Relaxed crystal structures

V5Se4 (I4/m), relaxed in PBEsol:
{"group": "I4/m", "cell": {"a": 9.193, "c": 3.263}, "sites": [["V", "2a", 0, 0, 0], ["V", "8h", 0.3057, 0.3798, 0], ["Se", "8h", 0.0612, 0.2783, 0]]}

Hf5Se4 (I4/m), relaxed in r2SCAN:
{"group": "I4/m", "cell": {"a": 10.433, "c": 3.503}, "sites": [["Hf", "2a", 0, 0, 0], ["Hf", "8h", 0.3026, 0.3658, 0], ["Se", "8h", 0.0518, 0.2741, 0]]}
